Relaxed crystal structures

Ba3Bi2O (Pbam), relaxed in r2SCAN+rVV10:
{"group": "Pbam", "cell": {"a": 12.66, "b": 12.983, "c": 5.121}, "sites": [["Ba", "4g", 0.2555, 0.2359, 0], ["Ba", "4h", 0.0325, 0.1702, 0.5], ["Ba", "4h", 0.3205, 0.018, 0.5], ["Bi", "4g", 0.1162, 0.9741, 0], ["Bi", "4g", 0.5134, 0.1164, 0], ["O", "4h", 0.229, 0.1892, 0.5]]}

Sr3Bi2O (Pbam), relaxed in r2SCAN+rVV10:
{"group": "Pbam", "cell": {"a": 12.043, "b": 12.467, "c": 4.866}, "sites": [["Sr", "4g", 0.254, 0.2342, 0], ["Sr", "4h", 0.0334, 0.1686, 0.5], ["Sr", "4h", 0.3216, 0.0225, 0.5], ["Bi", "4g", 0.1216, 0.9697, 0], ["Bi", "4g", 0.5109, 0.1221, 0], ["O", "4h", 0.2284, 0.1899, 0.5]]}

La4Bi2O3 (P42/nnm), relaxed in r2SCAN+rVV10:
{"group": "P4_2/nnm", "origin": 1, "cell": {"a": 5.771, "c": 13.456}, "sites": [["La", "8m", 0.2592, 0.2592, 0.0941], ["Bi", "4f", 0.75, 0.75, 0.75], ["O", "2b", 0, 0, 0.5], ["O", "4c", 0, 0.5, 0]]}

Ac4Bi2O3 (P42/nnm), relaxed in r2SCAN+rVV10:
{"group": "P4_2/nnm", "origin": 1, "cell": {"a": 5.976, "c": 13.9}, "sites": [["Ac", "8m", 0.2591, 0.2591, 0.0956], ["Bi", "4f", 0.75, 0.75, 0.75], ["O", "2b", 0, 0, 0.5], ["O", "4c", 0, 0.5, 0]]}

La2BiO2 (Cmce), relaxed in r2SCAN+rVV10:
{"group": "Cmce", "cell": {"a": 14.182, "b": 5.777, "c": 11.474}, "sites": [["La", "16g", 0.1646, 0.7413, 0.1251], ["Bi", "8f", 0, 0.1988, 0.1147], ["O", "8d", 0.2493, 0, 0], ["O", "8e", 0.25, -0.0134, 0.25]]}

Y2BiO2 (Cmce), relaxed in r2SCAN+rVV10:
{"group": "Cmce", "cell": {"a": 13.432, "b": 5.458, "c": 10.926}, "sites": [["Y", "16g", 0.1681, 0.7469, 0.125], ["Bi", "8f", 0, 0.2175, 0.1216], ["O", "8d", 0.2502, 0, 0], ["O", "8e", 0.25, -0.0059, 0.25]]}

La2BiO2 (Ibam), relaxed in r2SCAN+rVV10:
{"group": "Ibam", "cell": {"a": 11.468, "b": 5.768, "c": 14.197}, "sites": [["La", "16k", 0.125, 0.7487, 0.1646], ["Bi", "8j", 0.1165, 0.2064, 0], ["O", "4a", 0, 0, 0.25], ["O", "4b", 0.5, 0, 0.25], ["O", "8f", 0.2494, 0, 0.25]]}

La2BiO2 (Ibam), relaxed in r2SCAN:
{"group": "Ibam", "cell": {"a": 11.522, "b": 5.808, "c": 14.301}, "sites": [["La", "16k", 0.125, 0.749, 0.1656], ["Bi", "8j", 0.1133, 0.1973, 0], ["O", "4a", 0, 0, 0.25], ["O", "4b", 0.5, 0, 0.25], ["O", "8f", 0.2494, 0, 0.25]]}

La2BiO2 (Cmcm), relaxed in r2SCAN:
{"group": "Cmcm", "cell": {"a": 14.257, "b": 5.767, "c": 11.526}, "sites": [["La", "8e", 0.3354, 0, 0], ["La", "8g", 0.1652, 0.008, 0.25], ["Bi", "4a", 0, 0, 0], ["Bi", "4c", 0, 0.5509, 0.25], ["O", "16h", 0.2502, 0.2566, 0.1248]]}

Ac2BiO2 (Cmcm), relaxed in r2SCAN+rVV10:
{"group": "Cmcm", "cell": {"a": 14.654, "b": 5.928, "c": 11.847}, "sites": [["Ac", "8e", 0.3378, 0, 0], ["Ac", "8g", 0.1626, 0.0076, 0.25], ["Bi", "4a", 0, 0, 0], ["Bi", "4c", 0, 0.5413, 0.25], ["O", "16h", 0.2507, 0.256, 0.1248]]}

Ac2BiO2 (Cmce), relaxed in r2SCAN+rVV10:
{"group": "Cmce", "cell": {"a": 14.683, "b": 5.946, "c": 11.835}, "sites": [["Ac", "16g", 0.1626, 0.7411, 0.1251], ["Bi", "8f", 0, 0.202, 0.1155], ["O", "8d", 0.2485, 0, 0], ["O", "8e", 0.25, -0.0134, 0.25]]}
